Relaxed structures from a DFT study of an adatom of Si on free-standing monolayer 2H-MoTe2

They can include metastable forms and reference structures, such as a clean host or a free molecule. Learned potentials proposed many of the starting structures, and made any amorphous part.

A slab (Mo36SiTe72, charge -1, net moment 3 μB), relaxed in HSE06:
109
Lattice="21.0747 0 0 -10.5374 18.2512 0 0 0 20" pbc="T T F"
Te 7.023 2.026 7.049
Te 10.542 2.025 7.046
Te 17.578 2.032 7.032
Te 0.014 2.103 6.99
Te 1.76 5.101 7.04
Te 5.269 5.074 7.045
Te 12.298 5.066 7.046
Te 15.81 5.071 7.043
Te -3.512 8.115 7.045
Te -0.006 8.121 7.044
Te 3.503 8.117 7.049
Te 7.021 8.109 7.045
Te 10.538 8.113 7.049
Te 5.243 11.134 7.039
Te 1.744 11.153 7.044
Te 6.966 14.145 6.989
Te -6.997 14.179 7.031
Te -0.004 14.193 7.045
Te 1.757 17.233 7.043
Te 5.273 17.221 7.032
Te 3.502 2.04 7.065
Te 14.067 2.018 7.065
Te -1.758 5.077 7.069
Te 8.784 5.068 7.052
Te 14.052 8.108 7.054
Te -5.265 11.149 7.051
Te -1.758 11.154 7.053
Te 8.765 11.156 7.065
Te 12.296 11.153 7.051
Te -3.507 14.194 7.051
Te 3.505 14.192 7.069
Te 10.546 14.189 7.066
Te -8.771 17.233 7.066
Te -5.267 17.235 7.052
Te -1.753 17.236 7.054
Te 8.832 17.207 7.15
Mo 3.529 0.002 8.839
Mo 7.028 -0.002 8.836
Mo 10.548 0.001 8.835
Mo 17.506 0.032 8.824
Mo 0.094 0.185 8.84
Mo -1.739 3.028 8.838
Mo 8.785 3.035 8.834
Mo 12.293 3.042 8.833
Mo 1.733 3.095 8.835
Mo 5.274 3.054 8.834
Mo 15.838 3.052 8.833
Mo 0.012 6.107 8.837
Mo 3.515 6.093 8.834
Mo 7.022 6.085 8.833
Mo 10.545 6.083 8.834
Mo 14.054 6.073 8.835
Mo 17.547 6.098 8.837
Mo -5.261 9.123 8.837
Mo -1.759 9.124 8.837
Mo 1.743 9.133 8.836
Mo 5.261 9.118 8.834
Mo 8.772 9.114 8.834
Mo 12.296 9.123 8.836
Mo 3.498 12.145 8.837
Mo -7.013 12.166 8.838
Mo -3.511 12.166 8.838
Mo -0.001 12.17 8.837
Mo 6.967 12.16 8.835
Mo 10.544 12.151 8.838
Mo 8.668 15.034 8.84
Mo -8.712 15.169 8.841
Mo -5.261 15.199 8.839
Mo -1.75 15.204 8.837
Mo 1.736 15.215 8.837
Mo 5.289 15.201 8.838
Mo 3.519 18.218 8.833
Te 8.83 17.208 10.47
Te 3.504 2.044 10.607
Te 7.024 2.028 10.62
Te 10.543 2.027 10.622
Te 14.065 2.019 10.602
Te 17.575 2.021 10.636
Te -1.758 5.077 10.607
Te 1.763 5.102 10.631
Te 5.27 5.075 10.622
Te 8.784 5.068 10.614
Te 12.297 5.065 10.622
Te 15.808 5.068 10.628
Te -3.513 8.115 10.63
Te -0.005 8.121 10.63
Te 3.505 8.116 10.62
Te 7.021 8.108 10.622
Te 10.536 8.112 10.62
Te 14.051 8.107 10.618
Te -5.265 11.148 10.625
Te 5.244 11.131 10.631
Te -1.757 11.154 10.623
Te 1.745 11.153 10.63
Te 8.763 11.153 10.607
Te 12.296 11.15 10.624
Te -6.996 14.178 10.649
Te -3.506 14.194 10.625
Te -0.003 14.194 10.63
Te 3.505 14.193 10.607
Te 10.547 14.185 10.617
Te -8.767 17.233 10.617
Te -5.265 17.236 10.624
Te -1.751 17.238 10.618
Te 1.759 17.235 10.628
Te 5.281 17.229 10.636
Te 0.019 2.109 10.689
Te 6.964 14.138 10.689
Si 8.61 17.334 13.011

A slab (Mo36SiTe72, charge -1, net moment 1 μB), relaxed in HSE06:
109
Lattice="21.0747 0 0 -10.5374 18.2512 0 0 0 20" pbc="T T F"
Te 7.028 2.026 7.047
Te 14.049 2.023 7.037
Te 17.565 2.012 7.026
Te -1.741 5.076 7.025
Te 1.77 5.138 6.987
Te 8.779 5.07 7.047
Te 12.298 5.068 7.042
Te -3.508 8.115 7.038
Te 3.517 8.138 7.041
Te 7.025 8.117 7.044
Te 10.539 8.112 7.049
Te 14.054 8.11 7.041
Te -5.265 11.152 7.05
Te -1.755 11.158 7.043
Te 1.752 11.162 7.044
Te 5.261 11.158 7.05
Te 8.777 11.152 7.042
Te 12.294 11.157 7.047
Te -7.021 14.196 7.045
Te -3.509 14.193 7.048
Te 3.503 14.195 7.043
Te 7.004 14.179 7.041
Te -5.245 17.225 7.033
Te -1.751 17.236 7.047
Te 1.753 17.234 7.043
Te 8.726 17.191 6.983
Te 0.044 2.003 7.134
Te 3.526 2.024 7.054
Te 10.541 2.027 7.05
Te 5.26 5.082 7.06
Te 15.823 5.061 7.061
Te 0.001 8.117 7.066
Te -0.001 14.196 7.051
Te 10.523 14.2 7.059
Te -8.77 17.233 7.057
Te 5.263 17.234 7.065
Mo 14.032 0.007 8.833
Mo 5.284 3.045 8.832
Mo 8.784 3.041 8.832
Mo 12.304 3.043 8.831
Mo 15.811 3.008 8.827
Mo 19.26 3.077 8.819
Mo 1.848 3.212 8.827
Mo -3.479 6.097 8.827
Mo 0.018 6.065 8.834
Mo 3.489 6.126 8.833
Mo 7.029 6.097 8.832
Mo 10.541 6.079 8.83
Mo 14.049 6.086 8.828
Mo -5.265 9.117 8.831
Mo -1.77 9.138 8.833
Mo 1.768 9.147 8.836
Mo 5.271 9.134 8.834
Mo 8.779 9.129 8.832
Mo 12.301 9.126 8.83
Mo -7.022 12.168 8.832
Mo -3.505 12.166 8.834
Mo -0.001 12.166 8.836
Mo 3.5 12.175 8.836
Mo 7.02 12.161 8.834
Mo 10.528 12.159 8.831
Mo -8.774 15.196 8.831
Mo -5.26 15.207 8.835
Mo -1.754 15.21 8.835
Mo 1.757 15.211 8.836
Mo 5.256 15.189 8.835
Mo 8.733 15.211 8.832
Mo 10.427 18.086 8.826
Mo -6.966 18.224 8.836
Mo -3.503 18.243 8.835
Mo 0.005 18.246 8.834
Mo 7.048 18.243 8.833
Te 0.042 2.003 10.469
Te 3.525 2.031 10.613
Te 7.028 2.028 10.62
Te 10.543 2.029 10.614
Te 14.053 2.027 10.624
Te 17.573 2.02 10.631
Te -1.744 5.065 10.632
Te 5.261 5.083 10.607
Te 8.781 5.071 10.616
Te 12.3 5.07 10.617
Te 15.822 5.061 10.595
Te -3.51 8.111 10.624
Te -0.001 8.114 10.604
Te 3.518 8.136 10.628
Te 7.027 8.117 10.622
Te 10.541 8.111 10.612
Te 14.054 8.108 10.618
Te -5.267 11.15 10.614
Te -1.756 11.156 10.626
Te 1.752 11.162 10.628
Te 5.263 11.158 10.62
Te 8.779 11.151 10.622
Te 12.293 11.156 10.615
Te -7.024 14.194 10.621
Te -3.51 14.192 10.621
Te -0.001 14.196 10.62
Te 3.504 14.196 10.628
Te 7.007 14.18 10.627
Te 10.523 14.198 10.605
Te -8.777 17.23 10.608
Te -5.245 17.225 10.639
Te -1.75 17.237 10.623
Te 1.754 17.237 10.625
Te 5.265 17.237 10.603
Te 1.768 5.13 10.681
Te 8.732 17.197 10.684
Si -0.172 2.127 13.017

A slab (Mo36SiTe72, charge -1, net moment 3 μB), relaxed in HSE06:
109
Lattice="21.0747 0 0 -10.5374 18.2512 0 0 0 20" pbc="T T F"
Te 7.01 2.011 7.541
Te 10.545 2.026 7.516
Te 14.073 2.024 7.539
Te -1.749 5.121 7.532
Te 1.738 5.125 7.514
Te 8.773 5.061 7.523
Te 12.308 5.065 7.533
Te -3.518 8.131 7.544
Te 3.51 8.127 7.527
Te 7.027 8.11 7.528
Te 10.543 8.105 7.531
Te 14.052 8.11 7.537
Te -5.276 11.164 7.54
Te -1.759 11.165 7.526
Te 1.756 11.166 7.525
Te 5.268 11.152 7.526
Te 0.004 14.195 7.521
Te 3.52 14.193 7.538
Te -5.222 17.201 7.503
Te -1.742 17.229 7.523
Te 1.766 17.232 7.528
Te 3.461 2 7.639
Te 5.238 5.063 7.551
Te 15.84 5.053 7.575
Te -0.004 8.126 7.564
Te 8.795 11.154 7.56
Te 12.287 11.165 7.579
Te -7.057 14.221 7.617
Te -3.52 14.193 7.556
Te 7.044 14.19 7.617
Te 10.541 14.205 7.618
Te 5.267 17.223 7.565
Te 17.616 1.984 7.658
Te 8.779 17.199 7.684
Te -0.013 1.945 7.835
Te -8.819 17.289 7.788
Mo 10.546 0 9.304
Mo 14.034 -0.002 9.333
Mo 5.287 3.044 9.339
Mo 8.79 3.029 9.305
Mo 12.298 3.03 9.313
Mo -3.484 6.13 9.35
Mo 3.48 6.129 9.334
Mo 7.02 6.086 9.31
Mo 10.536 6.074 9.309
Mo 14.058 6.088 9.324
Mo -5.278 9.139 9.327
Mo 5.268 9.131 9.313
Mo 8.788 9.111 9.323
Mo 12.293 9.108 9.33
Mo -1.769 9.162 9.328
Mo 1.77 9.157 9.321
Mo 7.009 12.114 9.342
Mo -3.507 12.157 9.328
Mo -0.001 12.176 9.314
Mo 3.51 12.165 9.319
Mo -1.735 15.206 9.317
Mo 1.754 15.198 9.316
Mo -3.489 18.212 9.326
Mo 15.789 3.021 9.362
Mo -1.822 3.249 9.419
Mo 1.812 3.263 9.404
Mo 0.001 6.108 9.366
Mo -7.006 12.153 9.355
Mo 10.527 12.163 9.382
Mo -5.243 15.223 9.364
Mo 5.23 15.203 9.361
Mo 8.801 15.153 9.445
Mo 6.964 18.142 9.431
Mo -6.811 18.174 9.395
Mo 12.262 15.152 9.452
Mo 10.393 18.059 9.63
Te 3.546 2.039 11.126
Te 7.045 2.018 11.101
Te 10.538 2.025 11.095
Te 14.025 2.024 11.129
Te 5.264 5.084 11.1
Te 8.775 5.058 11.089
Te 12.293 5.062 11.095
Te 15.812 5.079 11.114
Te 3.52 8.147 11.114
Te 7.021 8.1 11.099
Te 10.536 8.086 11.108
Te 14.052 8.104 11.115
Te -3.521 8.156 11.123
Te 0.002 8.167 11.11
Te -5.251 11.145 11.131
Te 5.244 11.128 11.119
Te 8.766 11.108 11.135
Te 12.305 11.121 11.131
Te -1.747 11.172 11.119
Te 1.751 11.17 11.109
Te 6.962 14.103 11.143
Te -3.478 14.181 11.116
Te 0.005 14.193 11.108
Te 3.478 14.172 11.125
Te -1.719 17.231 11.103
Te 1.734 17.229 11.102
Te 17.546 2.024 11.152
Te 0.014 2.194 11.16
Te -1.77 5.21 11.227
Te 1.773 5.207 11.223
Te -6.977 14.148 11.163
Te 10.534 14.126 11.244
Te -8.55 17.177 11.247
Te -5.131 17.196 11.219
Te 5.149 17.202 11.179
Te 8.481 17.045 11.361
Si 10.511 18.244 12.497

A slab (Mo36SiTe72, charge -1, net moment 1 μB), relaxed in HSE06:
109
Lattice="21.0747 0 0 -10.5374 18.2512 0 0 0 20" pbc="T T F"
Te 7.011 2.01 7.538
Te 10.543 2.022 7.508
Te 14.071 2.016 7.533
Te -1.74 5.103 7.541
Te 1.748 5.137 7.512
Te 5.245 5.067 7.544
Te 8.774 5.06 7.519
Te 12.306 5.06 7.527
Te -3.517 8.12 7.537
Te 3.514 8.131 7.526
Te 7.028 8.112 7.523
Te 10.54 8.104 7.52
Te 14.05 8.107 7.526
Te -5.279 11.158 7.527
Te -1.762 11.162 7.519
Te 1.753 11.164 7.521
Te 5.267 11.156 7.52
Te 8.789 11.156 7.549
Te -3.525 14.193 7.548
Te -0.001 14.192 7.513
Te 3.513 14.188 7.532
Te -5.227 17.204 7.487
Te -1.747 17.228 7.517
Te 1.758 17.227 7.524
Te 5.249 17.211 7.545
Te 3.47 2.014 7.63
Te 17.617 1.979 7.647
Te 15.836 5.05 7.556
Te -0.003 8.128 7.552
Te 12.281 11.165 7.566
Te -7.059 14.218 7.592
Te 7.041 14.196 7.612
Te 10.528 14.212 7.597
Te 8.772 17.217 7.664
Te 0.025 1.973 7.798
Te -8.837 17.304 7.787
Mo 10.54 -0.002 9.3
Mo 8.794 3.027 9.301
Mo 12.296 3.024 9.306
Mo 15.788 3.027 9.348
Mo 5.291 3.051 9.335
Mo -3.493 6.112 9.339
Mo 3.491 6.132 9.331
Mo 7.022 6.088 9.306
Mo 10.536 6.075 9.303
Mo 14.06 6.084 9.314
Mo 5.272 9.139 9.309
Mo 8.791 9.114 9.315
Mo 12.29 9.107 9.318
Mo 15.794 9.135 9.316
Mo -1.767 9.157 9.319
Mo 1.765 9.156 9.316
Mo 7.009 12.12 9.335
Mo -7.009 12.156 9.339
Mo -3.514 12.153 9.317
Mo -0.006 12.175 9.308
Mo 3.508 12.163 9.315
Mo -5.258 15.225 9.349
Mo -1.739 15.204 9.309
Mo 1.746 15.193 9.311
Mo -3.497 18.206 9.319
Mo 3.494 18.238 9.326
Mo -1.781 3.203 9.41
Mo 1.819 3.271 9.401
Mo 0.009 6.121 9.359
Mo 10.519 12.17 9.366
Mo 12.253 15.138 9.424
Mo 5.223 15.197 9.355
Mo 8.801 15.172 9.434
Mo 6.933 18.128 9.412
Mo -6.806 18.186 9.38
Mo 10.353 18.137 9.605
Te 3.552 2.045 11.122
Te 7.047 2.014 11.094
Te 10.539 2.021 11.092
Te 14.029 2.019 11.116
Te 17.546 2.015 11.13
Te 5.271 5.087 11.101
Te 8.779 5.057 11.084
Te 12.294 5.059 11.085
Te 15.809 5.073 11.109
Te -3.523 8.144 11.109
Te 7.025 8.104 11.093
Te 10.538 8.088 11.101
Te 14.05 8.103 11.103
Te 0 8.17 11.11
Te 3.523 8.152 11.108
Te -5.258 11.142 11.118
Te 5.246 11.134 11.116
Te 8.767 11.113 11.126
Te 12.301 11.125 11.113
Te -1.754 11.17 11.109
Te 1.747 11.169 11.103
Te 6.966 14.114 11.133
Te -6.988 14.151 11.148
Te -3.49 14.181 11.1
Te -0.003 14.19 11.103
Te 3.473 14.169 11.121
Te -1.726 17.228 11.097
Te 1.728 17.225 11.096
Te 0.04 2.221 11.197
Te -1.764 5.191 11.201
Te 1.778 5.22 11.217
Te 10.531 14.132 11.228
Te -8.594 17.192 11.174
Te -5.144 17.194 11.211
Te 5.142 17.191 11.181
Te 8.495 17.063 11.366
Si 10.537 18.233 12.513

A slab (Mo36SiTe72, charge -2, net moment 2 μB), relaxed in r2SCAN+rVV10:
109
Lattice="21.2375 0 0 -10.6187 18.3922 0 0 0 20" pbc="T T F"
Te 3.577 2.066 7.517
Te 17.673 2.09 7.511
Te 3.497 14.278 7.52
Te 10.629 14.254 7.499
Te 7.075 2.048 7.595
Te 10.625 2.031 7.577
Te 14.171 2.042 7.588
Te -1.774 5.11 7.624
Te 5.309 5.102 7.596
Te 8.847 5.109 7.56
Te 12.385 5.107 7.563
Te 15.92 5.102 7.603
Te -3.542 8.177 7.573
Te -0.009 8.178 7.565
Te 3.528 8.168 7.569
Te 7.068 8.183 7.576
Te 10.613 8.173 7.562
Te 14.158 8.179 7.564
Te -5.312 11.246 7.574
Te -1.778 11.236 7.571
Te 1.762 11.228 7.581
Te 8.85 11.247 7.589
Te 12.374 11.241 7.601
Te 5.303 11.257 7.577
Te -7.091 14.319 7.642
Te -3.532 14.295 7.556
Te -0.009 14.304 7.582
Te -1.774 17.364 7.57
Te 1.789 17.357 7.577
Te 1.749 5.076 7.657
Te 7.112 14.362 7.694
Te -5.34 17.372 7.657
Te 5.384 17.369 7.699
Te -0.013 2.041 7.804
Te -8.852 17.363 7.802
Te 8.865 17.377 7.787
Mo 7.118 0.01 9.382
Mo 14.126 0.02 9.384
Mo 15.945 3.046 9.406
Mo 5.293 3.056 9.405
Mo 8.86 3.078 9.363
Mo 12.391 3.074 9.364
Mo 19.245 3.085 9.448
Mo 7.093 6.134 9.363
Mo 10.613 6.128 9.355
Mo 14.134 6.144 9.363
Mo -0.032 6.202 9.405
Mo 3.561 6.155 9.382
Mo 17.677 6.161 9.382
Mo -5.31 9.201 9.362
Mo -1.766 9.202 9.369
Mo 1.755 9.181 9.37
Mo 5.286 9.205 9.363
Mo 8.853 9.189 9.363
Mo 12.383 9.175 9.362
Mo 7.076 12.221 9.384
Mo 14.166 12.229 9.382
Mo -3.533 12.267 9.369
Mo -0.014 12.252 9.364
Mo 3.516 12.277 9.37
Mo 10.607 12.287 9.406
Mo 12.246 15.131 9.45
Mo 5.146 15.226 9.405
Mo -5.234 15.269 9.404
Mo -1.786 15.32 9.37
Mo 1.778 15.301 9.371
Mo 0.003 18.367 9.363
Mo 3.602 0.215 9.452
Mo 17.712 0.273 9.461
Mo 1.983 3.008 9.453
Mo 9.082 15.195 9.459
Mo 10.608 18.381 9.615
Te 10.625 2.033 11.146
Te 7.07 8.182 11.147
Te 7.061 14.291 11.138
Te 5.296 17.36 11.134
Te 14.132 2.048 11.178
Te 7.113 2.053 11.168
Te -0.011 2.272 11.198
Te 5.332 5.133 11.168
Te 8.856 5.113 11.158
Te 12.377 5.112 11.155
Te 15.896 5.134 11.16
Te -1.807 5.184 11.196
Te 1.783 5.152 11.166
Te -3.55 8.198 11.166
Te -0.009 8.215 11.198
Te 3.537 8.189 11.171
Te 10.614 8.164 11.155
Te 14.157 8.178 11.157
Te -5.299 11.228 11.165
Te -1.773 11.239 11.162
Te 1.756 11.23 11.153
Te 5.289 11.238 11.164
Te 8.835 11.211 11.176
Te 12.39 11.204 11.162
Te -7.042 14.252 11.18
Te -3.5 14.276 11.206
Te -0.01 14.298 11.152
Te 3.464 14.259 11.244
Te -8.65 17.247 11.199
Te 8.647 17.254 11.21
Te -5.257 17.363 11.167
Te -1.752 17.361 11.17
Te 1.765 17.354 11.165
Te 3.64 2.102 11.373
Te 17.612 2.137 11.381
Te 10.637 14.177 11.393
Si 0.015 0.01 12.501

A slab (Mo36SiTe72, charge -2), relaxed in r2SCAN+rVV10:
109
Lattice="21.2375 0 0 -10.6187 18.3922 0 0 0 20" pbc="T T F"
Te 17.614 2.045 7.463
Te 3.539 2.025 7.638
Te 7.07 2.041 7.631
Te 10.61 2.036 7.603
Te 1.799 5.109 7.644
Te 5.314 5.096 7.643
Te 8.851 5.113 7.608
Te 12.384 5.11 7.594
Te 15.928 5.085 7.626
Te -3.518 8.138 7.6
Te 0.014 8.164 7.603
Te 3.548 8.194 7.623
Te 7.088 8.199 7.619
Te 10.627 8.182 7.596
Te 14.177 8.164 7.609
Te -5.296 11.221 7.598
Te -1.77 11.216 7.622
Te 1.777 11.249 7.622
Te 12.393 11.245 7.644
Te 5.329 11.287 7.618
Te 8.873 11.277 7.633
Te -3.557 14.298 7.621
Te -0.018 14.3 7.611
Te 3.51 14.304 7.59
Te 10.684 14.29 7.55
Te -1.792 17.362 7.614
Te 1.751 17.36 7.617
Te 14.159 2.055 7.657
Te -7.082 14.299 7.651
Te -5.364 17.384 7.677
Te 5.289 17.377 7.678
Te -0.014 2.056 7.838
Te -1.73 4.984 7.776
Te 7.143 14.422 7.779
Te -8.956 17.372 7.812
Te 8.77 17.419 7.869
Mo 7.083 0 9.423
Mo 5.307 3.033 9.446
Mo 16.002 3.048 9.449
Mo 8.854 3.065 9.404
Mo 12.345 3.091 9.402
Mo 7.097 6.143 9.404
Mo 10.625 6.142 9.394
Mo 14.142 6.12 9.4
Mo 17.65 6.143 9.419
Mo 0.109 6.195 9.447
Mo 3.563 6.16 9.426
Mo -5.277 9.187 9.398
Mo -1.759 9.159 9.408
Mo 1.757 9.212 9.411
Mo 5.315 9.233 9.405
Mo 8.881 9.207 9.404
Mo 12.398 9.174 9.399
Mo -7.037 12.231 9.417
Mo -3.548 12.245 9.405
Mo 7.098 12.247 9.429
Mo -0.008 12.261 9.404
Mo 3.537 12.291 9.415
Mo 10.643 12.319 9.446
Mo -5.305 15.312 9.439
Mo -1.788 15.315 9.407
Mo 1.746 15.299 9.412
Mo -0.024 18.387 9.402
Mo 3.482 18.382 9.425
Mo 3.526 0.054 9.5
Mo 17.499 0.306 9.489
Mo 19.155 2.809 9.5
Mo 1.946 3.122 9.49
Mo 9.17 15.224 9.513
Mo 12.353 15.183 9.483
Mo 5.153 15.323 9.456
Mo 21.202 0.031 9.662
Te -1.772 5.071 11.136
Te 7.108 2.044 11.214
Te 10.611 2.038 11.198
Te 14.119 2.063 11.187
Te -0.033 2.304 11.231
Te 5.34 5.125 11.202
Te 8.861 5.118 11.189
Te 12.377 5.116 11.2
Te 15.904 5.122 11.216
Te -3.529 8.159 11.214
Te 0.01 8.203 11.242
Te 3.556 8.216 11.201
Te 7.091 8.197 11.186
Te 10.631 8.173 11.199
Te 14.176 8.165 11.184
Te -5.284 11.204 11.21
Te -1.77 11.219 11.187
Te 8.863 11.238 11.216
Te 12.414 11.206 11.192
Te 1.768 11.25 11.197
Te 5.314 11.265 11.211
Te -7.03 14.236 11.238
Te -3.529 14.28 11.211
Te -0.024 14.294 11.202
Te 7.089 14.342 11.155
Te 8.571 17.287 11.21
Te -5.279 17.364 11.227
Te -1.77 17.357 11.203
Te 1.726 17.358 11.206
Te 5.203 17.377 11.237
Te 3.602 2.06 11.331
Te 1.84 5.184 11.264
Te 3.47 14.283 11.265
Te -8.736 17.242 11.315
Te 10.71 14.205 11.426
Te 17.544 2.087 11.516
Si 21.135 0.029 12.537

A slab (Mo36SiTe72, charge -2, net moment 4 μB), relaxed in r2SCAN+rVV10:
109
Lattice="21.2375 0 0 -10.6187 18.3922 0 0 0 20" pbc="T T F"
Te 7.067 2.036 7.541
Te 10.628 2.039 7.508
Te 14.181 2.032 7.537
Te 5.289 5.11 7.534
Te 8.842 5.102 7.522
Te 12.4 5.104 7.522
Te 15.954 5.087 7.547
Te 1.763 5.155 7.514
Te -3.542 8.171 7.533
Te -0.008 8.174 7.544
Te 3.531 8.181 7.531
Te 7.07 8.169 7.518
Te 10.617 8.172 7.517
Te 14.157 8.18 7.531
Te -1.778 11.241 7.53
Te 1.761 11.238 7.518
Te 5.293 11.232 7.518
Te 8.833 11.225 7.549
Te -5.325 11.256 7.522
Te -3.529 14.3 7.529
Te 0.008 14.294 7.513
Te 3.538 14.291 7.533
Te 10.539 14.275 7.528
Te -5.231 17.348 7.473
Te -1.746 17.357 7.529
Te 1.78 17.356 7.52
Te 17.75 2 7.618
Te 3.501 2.051 7.601
Te -1.749 5.095 7.566
Te 12.364 11.269 7.567
Te 7.068 14.29 7.595
Te -7.113 14.38 7.643
Te 5.306 17.349 7.552
Te 8.855 17.331 7.674
Te 0.047 1.955 7.766
Te -8.844 17.395 7.814
Mo 10.644 0 9.307
Mo 15.928 3.049 9.348
Mo 5.325 3.095 9.338
Mo 8.867 3.054 9.307
Mo 12.392 3.056 9.311
Mo -3.529 6.143 9.34
Mo 7.07 6.138 9.311
Mo 10.621 6.129 9.307
Mo 14.167 6.127 9.317
Mo 3.52 6.159 9.336
Mo -5.309 9.211 9.319
Mo -1.779 9.205 9.324
Mo 1.763 9.215 9.322
Mo 5.304 9.202 9.315
Mo 8.843 9.169 9.319
Mo 12.373 9.19 9.322
Mo -7.066 12.245 9.342
Mo 3.524 12.246 9.321
Mo 7.042 12.208 9.34
Mo -3.548 12.258 9.323
Mo 0.003 12.263 9.316
Mo -1.74 15.299 9.319
Mo 1.765 15.309 9.317
Mo -3.509 18.363 9.328
Mo 3.527 18.375 9.329
Mo 3.849 0.011 9.382
Mo -1.773 3.126 9.408
Mo 1.809 3.263 9.403
Mo 0.02 6.155 9.36
Mo 10.563 12.267 9.369
Mo 8.847 15.245 9.428
Mo 12.179 15.163 9.422
Mo 5.266 15.309 9.358
Mo -5.199 15.388 9.358
Mo 7.014 18.315 9.405
Mo 10.459 18.294 9.602
Te 7.1 2.043 11.105
Te 10.625 2.039 11.105
Te 14.144 2.036 11.119
Te 5.315 5.128 11.12
Te 8.848 5.101 11.092
Te 12.39 5.104 11.099
Te 15.929 5.109 11.12
Te -3.549 8.191 11.12
Te -0.007 8.21 11.126
Te 3.539 8.2 11.115
Te 7.068 8.162 11.109
Te 10.616 8.157 11.112
Te 14.157 8.175 11.104
Te -5.307 11.239 11.131
Te -1.771 11.246 11.11
Te 1.755 11.241 11.12
Te 5.274 11.212 11.13
Te 8.813 11.184 11.134
Te 12.382 11.23 11.119
Te -7.052 14.309 11.103
Te -3.494 14.285 11.137
Te 0.009 14.292 11.12
Te 3.502 14.275 11.13
Te -8.63 17.294 11.084
Te -1.724 17.359 11.103
Te 1.756 17.356 11.112
Te 17.686 2.031 11.155
Te 3.576 2.084 11.156
Te 0.058 2.19 11.234
Te -1.773 5.176 11.177
Te 1.789 5.234 11.221
Te 7.002 14.219 11.151
Te -5.152 17.342 11.242
Te 5.212 17.334 11.173
Te 10.533 14.202 11.298
Te 8.612 17.198 11.336
Si -10.528 18.254 12.527

A slab (Mo36SiTe72, charge -2, net moment 2 μB), relaxed in HSE06:
109
Lattice="21.0747 0 0 -10.5374 18.2512 0 0 0 20" pbc="T T F"
Te 3.564 2.057 7.52
Te 17.531 2.077 7.513
Te 10.56 14.141 7.507
Te 3.463 14.165 7.507
Te 7.031 2.036 7.599
Te 10.549 2.016 7.584
Te 14.06 2.028 7.587
Te -1.752 5.075 7.64
Te 5.278 5.07 7.597
Te 8.788 5.073 7.559
Te 12.295 5.072 7.565
Te 15.802 5.064 7.61
Te -3.505 8.118 7.578
Te -0.003 8.13 7.558
Te 3.507 8.114 7.567
Te 7.02 8.126 7.583
Te 10.54 8.111 7.564
Te 14.059 8.117 7.569
Te 1.752 11.146 7.586
Te -5.262 11.16 7.577
Te -1.759 11.153 7.574
Te 5.265 11.175 7.578
Te 8.786 11.16 7.586
Te 12.287 11.154 7.608
Te -7.02 14.203 7.644
Te -3.495 14.185 7.557
Te -0.007 14.197 7.587
Te -1.755 17.231 7.569
Te 1.777 17.223 7.579
Te 1.745 5.048 7.666
Te 7.062 14.257 7.708
Te -5.287 17.239 7.664
Te 5.344 17.237 7.714
Te -0.01 2.031 7.816
Te -8.78 17.231 7.818
Te 8.801 17.248 7.798
Mo 7.079 0.012 9.379
Mo 14.009 0.029 9.38
Mo 1.983 2.989 9.45
Mo 5.269 3.043 9.4
Mo 15.811 3.023 9.404
Mo 8.798 3.062 9.359
Mo 12.303 3.056 9.36
Mo -3.533 6.12 9.381
Mo 3.549 6.123 9.377
Mo 7.051 6.087 9.358
Mo 10.536 6.083 9.351
Mo 14.029 6.099 9.36
Mo -0.018 6.188 9.402
Mo -5.259 9.134 9.36
Mo -1.744 9.136 9.367
Mo 1.749 9.113 9.366
Mo 5.244 9.143 9.357
Mo 8.797 9.125 9.358
Mo 12.295 9.102 9.359
Mo -7.005 12.134 9.381
Mo 7.029 12.117 9.378
Mo -3.498 12.173 9.368
Mo -0.012 12.161 9.361
Mo 3.494 12.187 9.366
Mo 10.524 12.18 9.402
Mo -5.179 15.146 9.403
Mo 5.08 15.095 9.4
Mo -1.768 15.208 9.367
Mo 1.768 15.184 9.367
Mo 0.005 18.22 9.359
Mo 3.588 0.222 9.451
Mo 17.583 0.282 9.462
Mo 19.083 3.052 9.451
Mo 12.173 15.004 9.45
Mo 9.031 15.085 9.458
Mo 10.523 18.243 9.619
Te 10.548 2.018 11.13
Te 8.795 5.078 11.15
Te 12.286 5.077 11.145
Te 15.777 5.096 11.149
Te 7.022 8.124 11.13
Te 10.539 8.101 11.145
Te 14.056 8.117 11.146
Te 1.748 11.148 11.14
Te 12.301 11.116 11.149
Te -0.007 14.191 11.141
Te 7.008 14.183 11.116
Te 5.252 17.225 11.115
Te 7.07 2.042 11.156
Te 14.019 2.033 11.173
Te -0.002 2.267 11.189
Te 1.782 5.126 11.152
Te 5.302 5.102 11.156
Te -1.785 5.152 11.18
Te -3.515 8.139 11.157
Te 3.517 8.134 11.163
Te -0.001 8.168 11.198
Te -5.248 11.141 11.158
Te 8.77 11.123 11.17
Te -1.754 11.156 11.154
Te 5.252 11.156 11.154
Te -6.971 14.136 11.177
Te 3.43 14.146 11.248
Te -3.462 14.166 11.201
Te -8.575 17.12 11.191
Te 8.576 17.118 11.199
Te -5.202 17.232 11.155
Te -1.732 17.229 11.164
Te 1.753 17.221 11.155
Te 3.631 2.096 11.364
Te 17.466 2.124 11.38
Te 10.566 14.06 11.382
Si 0.019 0.018 12.493
